Relaxed structures from a DFT study of an interstitial N2 molecule in amorphous In-Zn oxide (In:Zn = 1:1)

They can include metastable forms and reference structures, such as a clean host or a free molecule. Learned potentials proposed many of the starting structures, and made any amorphous part.

A periodic cell (In36N2O90Zn36), relaxed in r2SCAN:
164
Lattice="12.7562 0 0 0 12.7562 0 0 0 12.7562" pbc="T T T"
N 6.004 5.136 0.059
O 0.514 7.271 0.117
In 8.964 0.964 0.301
In 4.673 7.651 0.264
O 10.896 12.343 0.283
In 8.578 6.134 0.437
O 6.811 1.667 0.54
O 2.043 3.788 0.566
O 3.918 11.119 0.701
O 3.432 1.044 0.866
Zn 3.97 4.323 0.937
O 6.981 7.421 0.914
In 5.455 12.729 0.912
In 10.818 4.195 1.098
O 3.473 6.148 1.145
In 11.095 10.372 1.098
In 2.029 12.216 1.125
O 10.416 2.172 1.222
O 10.588 6.347 1.187
O 6.624 10.907 1.194
O 9.188 9.521 1.252
O 0.569 10.542 1.256
Zn 11.769 0.765 1.553
O 8.135 4.497 1.681
O 0.811 1.255 1.899
Zn 6.86 3.042 1.92
O 8.656 0.299 2.197
In 12.747 6.825 2.24
Zn 4.984 10.199 2.203
O 4.938 3.382 2.343
O 4.813 8.264 2.28
O 12.614 4.694 2.401
O 11.751 8.636 2.443
In 1.473 3.378 2.506
In 8.239 11.089 2.601
Zn 3.911 1.745 2.671
O 1.7 7.908 2.898
O 5.052 0.256 3.06
In 6.693 7.474 3.088
In 3.409 6.832 3.182
In 0.905 9.766 3.157
O 10.312 10.723 3.2
In 9.789 8.63 3.287
O 1.991 11.696 3.339
In 9.695 1.684 3.413
O 10.301 3.739 3.381
O 8.73 6.825 3.414
Zn 8.681 4.856 3.455
O 7.656 9.295 3.538
O 11.468 0.44 3.59
O 7.545 2.347 3.627
O 2.454 2.026 3.928
O 2.581 4.787 3.858
O 5.279 6.035 3.933
Zn 6.634 0.619 4.059
In 0.76 0.711 4.064
Zn 4.61 4.201 4.065
O 4.873 10.355 4.104
Zn 3.76 11.844 4.344
In 11.833 4.542 4.492
O 12.645 6.47 4.539
O 7.662 11.836 4.56
Zn 11.238 11.472 4.691
O 0.145 2.762 5.033
O 12.648 9.77 4.952
O 8.289 4.902 5.335
In 6.59 9.981 5.259
Zn 8.813 6.797 5.486
O 10.039 8.359 5.491
O 9.497 1.626 5.591
In 7.709 2.945 5.616
O 3.281 7.462 5.583
O 6.788 7.766 5.555
Zn 11.93 8.003 5.577
In 2.256 3.389 5.691
Zn 1.567 6.609 5.746
O 4.419 3.311 5.756
Zn 5.089 6.631 5.805
O 0.467 12.413 5.895
O 6.698 1.12 6.098
O 3.649 12.707 6.103
Zn 11.271 2.294 6.24
Zn 4.782 1.522 6.322
Zn 1.05 10.48 6.256
In 8.53 12.518 6.409
O 11.011 4.289 6.48
O 10.448 11.485 6.47
O 1.596 5.016 6.85
O 8.01 10.464 6.873
Zn 1.938 0.364 6.967
Zn 3.773 8.736 7.03
Zn 9.753 9.625 7.012
O 5.316 9.992 6.984
O 12.679 7.151 7.215
Zn 7.244 7.148 7.347
O 2.639 10.337 7.256
O 2.054 2.245 7.531
Zn 9.289 4.503 7.527
Zn 12.386 5.216 7.472
O 7.468 3.454 7.591
O 5.554 6.239 7.647
O 9.052 6.429 7.606
O 11.468 1.364 7.895
O 12.724 10.083 7.949
In 11.886 12.007 7.926
In 4.362 11.621 7.974
O 4.905 0.992 8.312
Zn 6.848 9.998 8.294
Zn 6.815 1.673 8.384
O 8.286 0.373 8.497
In 5.977 4.481 8.638
Zn 2.024 4.737 8.738
O 1.031 12.675 8.708
In 12.102 8.239 8.877
O 10.158 9.037 8.911
Zn 3.546 2.173 8.966
O 0.089 4.117 9.048
O 3.916 4.09 9.02
O 3.945 8.239 8.954
O 7.367 8.306 8.952
Zn 1.705 10.242 8.982
In 0.44 2.027 9.077
O 9.728 3.52 9.261
In 10.001 1.335 9.501
O 5.887 11.112 9.476
In 9.074 7.169 9.618
In 5.73 7.46 9.827
O 3.202 11.242 9.839
O 7.27 5.73 9.906
O 10.957 12.029 9.861
O 6.596 2.861 10.005
O 11.18 6.58 10.052
O 0.991 8.755 10.126
O 2.225 1.837 10.419
In 2.7 7.539 10.429
In 7.381 12.23 10.405
Zn 2.045 12.654 10.436
Zn 8.204 3.968 10.512
In 11.276 4.24 10.527
Zn 10.221 10.318 10.504
O 2.023 5.574 10.572
O 11.761 1.876 10.691
Zn 3.814 4.69 10.893
O 8.625 1.047 11.083
O 4.521 6.488 11.19
O 8.467 10.671 11.225
In 4.527 10.655 11.361
Zn 12.002 12.734 11.432
O 5.587 12.715 11.546
Zn 5.837 2.033 11.584
O 5.786 8.948 11.618
O 9.063 7.623 11.698
O 9.463 4.567 11.899
O 11.527 9.415 11.912
O 1.04 11.962 11.906
O 4.354 3.263 12.006
O 3.03 8.92 12.014
In 11.257 7.223 12.101
N 6.658 4.473 12.235
In 0.955 9.415 12.234
Zn 2.681 2.239 12.261
O 12.164 4.736 12.281
Zn 1.218 5.366 12.41
In 7.694 9.261 12.582

A periodic cell (In36N2O90Zn36), relaxed in HSE06:
164
Lattice="12.7562 0 0 0 12.7562 0 0 0 12.7562" pbc="T T T"
N 6.019 5.142 0.037
O 0.466 7.178 0.143
In 4.685 7.662 0.237
In 8.938 0.978 0.316
O 10.891 12.334 0.31
In 8.567 6.108 0.436
O 6.8 1.682 0.556
O 2.049 3.794 0.598
O 3.932 11.13 0.675
O 3.44 1.045 0.88
O 7.004 7.433 0.896
In 5.455 12.743 0.914
Zn 3.963 4.326 0.95
In 10.842 4.171 1.071
In 11.108 10.369 1.087
In 2.034 12.224 1.115
O 10.394 2.173 1.216
O 3.539 6.167 1.16
O 10.575 6.299 1.167
O 0.608 10.489 1.204
O 6.649 10.943 1.204
O 9.198 9.541 1.254
Zn 11.753 0.769 1.574
O 8.031 4.553 1.72
O 0.792 1.279 1.934
Zn 6.817 3.06 1.948
O 8.663 0.299 2.204
O 4.862 8.3 2.239
Zn 5.024 10.23 2.199
In 12.744 6.8 2.271
O 4.895 3.4 2.386
O 12.605 4.68 2.403
O 11.755 8.613 2.422
In 1.45 3.377 2.517
In 8.267 11.09 2.604
Zn 3.91 1.741 2.684
O 1.702 7.896 2.896
In 6.735 7.485 3.044
O 5.059 0.257 3.061
In 3.481 6.92 3.138
In 0.898 9.757 3.138
O 10.347 10.717 3.2
In 9.815 8.647 3.312
O 1.977 11.69 3.306
In 9.685 1.685 3.418
O 10.293 3.73 3.361
O 8.753 6.847 3.417
Zn 8.695 4.873 3.458
O 7.671 9.3 3.538
O 11.456 0.453 3.607
O 7.55 2.348 3.635
O 2.433 2.066 3.916
O 2.528 4.885 3.939
O 5.313 6.068 3.899
Zn 6.652 0.609 4.054
In 0.754 0.715 4.055
Zn 4.561 4.258 4.088
O 4.893 10.362 4.101
Zn 3.754 11.832 4.341
In 11.809 4.51 4.492
O 12.635 6.427 4.528
O 7.684 11.831 4.564
Zn 11.25 11.479 4.71
O 12.689 9.735 4.944
O 0.139 2.753 5.03
In 6.601 9.982 5.256
O 8.333 4.89 5.354
Zn 1.728 6.363 5.423
Zn 8.805 6.824 5.484
O 3.329 7.465 5.527
O 10.079 8.359 5.487
O 9.491 1.617 5.59
In 7.723 2.937 5.613
O 6.838 7.781 5.576
Zn 11.982 7.963 5.62
In 2.235 3.343 5.718
O 4.377 3.288 5.738
Zn 5.134 6.666 5.776
O 0.472 12.407 5.869
O 6.702 1.12 6.091
O 3.631 12.695 6.102
Zn 4.781 1.504 6.311
Zn 11.266 2.278 6.256
Zn 1.026 10.476 6.286
In 8.533 12.514 6.415
O 11.022 4.27 6.472
O 10.457 11.492 6.492
O 1.594 5.014 6.82
O 8.014 10.468 6.872
Zn 1.919 0.347 6.976
Zn 3.751 8.736 7.01
Zn 9.758 9.619 7.006
O 5.307 10.003 6.97
O 12.57 7.146 7.289
O 2.63 10.337 7.287
Zn 7.24 7.138 7.378
O 2.032 2.229 7.536
Zn 9.286 4.524 7.492
Zn 12.398 5.232 7.451
O 7.442 3.454 7.571
O 5.554 6.228 7.622
O 9.049 6.445 7.624
O 11.466 1.35 7.91
O 12.719 10.093 7.989
In 4.352 11.613 7.977
In 11.873 12.004 7.971
O 4.887 0.981 8.299
Zn 6.832 9.998 8.281
Zn 6.804 1.671 8.373
O 8.285 0.379 8.502
In 5.974 4.485 8.621
Zn 2.021 4.742 8.716
O 1.019 12.68 8.725
O 3.954 8.221 8.939
In 12.091 8.241 8.922
O 10.159 9.042 8.934
Zn 3.541 2.182 8.953
O 0.088 4.118 9.037
O 3.923 4.098 9.003
O 7.357 8.318 8.969
Zn 1.7 10.242 9.014
In 0.432 2.033 9.091
O 9.717 3.527 9.245
In 9.987 1.344 9.504
O 5.888 11.132 9.465
In 9.07 7.185 9.621
In 5.731 7.462 9.823
O 7.255 5.738 9.878
O 3.199 11.249 9.872
O 10.955 12.042 9.891
O 6.587 2.862 9.993
O 11.155 6.578 10.103
O 0.993 8.735 10.158
O 2.228 1.879 10.405
In 2.719 7.533 10.403
In 7.388 12.222 10.409
Zn 2.05 12.682 10.447
Zn 8.2 3.981 10.482
In 11.259 4.242 10.5
Zn 10.215 10.33 10.51
O 2.033 5.582 10.56
O 11.727 1.909 10.665
Zn 3.822 4.689 10.875
O 8.631 1.019 11.098
O 4.533 6.493 11.175
O 8.454 10.657 11.22
In 4.552 10.685 11.363
Zn 11.984 0.044 11.465
Zn 5.838 2.041 11.583
O 5.781 8.972 11.623
O 5.613 12.713 11.554
O 9.038 7.614 11.702
O 9.439 4.559 11.906
O 11.542 9.375 11.937
O 4.349 3.276 12.014
O 3.018 8.857 12.031
O 1.041 12.24 11.984
In 11.199 7.225 12.122
N 6.648 4.492 12.188
Zn 2.679 2.238 12.271
O 12.166 4.616 12.26
In 0.956 9.213 12.312
Zn 1.185 5.303 12.361
In 7.704 9.261 12.588
